Crystal record: MoTlF6 (R-3)

MoTlF6 was derived from MoInF6 (R-3; itself a constructed crystal) by replacing In by Tl.

PBEsol: plane-wave DFT, gave the structure
PET-OMat-S: machine-learned potential, relaxed for itself
HSE06: hybrid DFT, relaxed for itself
HISS: hybrid DFT, relaxed for itself

Computing times, on virtual CPUs of a shared AMD EPYC server
Method | k-points | One run
PBEsol | 9×9×9 | 1.9 min on 1 CPU
HSE06 | 9×9×9 | 1.9 min on 16 CPUs
HISS | 9×9×9 | 1.9 min on 16 CPUs
PET-OMat-S | n/a | under 1 s on 1 CPU
One run is the wall time to compute the 8-atom cell from scratch, at fixed geometry with those k-points, plus any analysis of its bands, orbitals and charges, which differs between methods.

PBEsol often misses the gap of magnetic compounds like this one. HISS is a doubly range-separated hybrid on PBE, with exact exchange only at middle range. The density of states is a broadened average over interpolated bands, and can be 20% or more from the value at the Fermi level itself. Bulk MoTlF6 was computed with parallel spins. At its relaxed geometry under PBEsol, the lower of two antiparallel starts ends within 15 meV per magnetic atom, so the true order is left open.

data_MoTlF6
_symmetry_space_group_name_H-M 'R-3'
_symmetry_Int_Tables_number 148
_cell_length_a 6.112
_cell_length_b 6.112
_cell_length_c 16.525
_cell_angle_alpha 90
_cell_angle_beta 90
_cell_angle_gamma 120
loop_
_atom_site_label
_atom_site_fract_x
_atom_site_fract_y
_atom_site_fract_z
F1 0.0707 0.428 0.2329
Mo1 0 0 0.5
Tl1 0 0 0

At 0 K, PBEsol finds almost no stiffness against one strain.

Formation energy (eV/atom): PBEsol gives −2.355, HSE06 gives −2.487
Spin moment per atom (μB): PBEsol gives 0.12, HSE06 gives 0.12, HISS gives 0.12
Volume per atom (Å³): PBEsol gives 22.27, PET-OMat-S gives 24.24, HSE06 gives 25.98, HISS gives 25.61
Density of states at E_F (states/eV per atom): PBEsol gives 1.01
Highest phonon at Γ (cm⁻¹): PBEsol gives 654, PET-OMat-S gives 619

It has no band gap in PBEsol, and the states at the Fermi level are mainly Mo d and F p. r2SCAN in a DFT program has no result, as its relaxation didn't settle in 14 steps. PBEsol+DMFT in the program w2dynamics has no result, as its self-consistent loop didn't settle.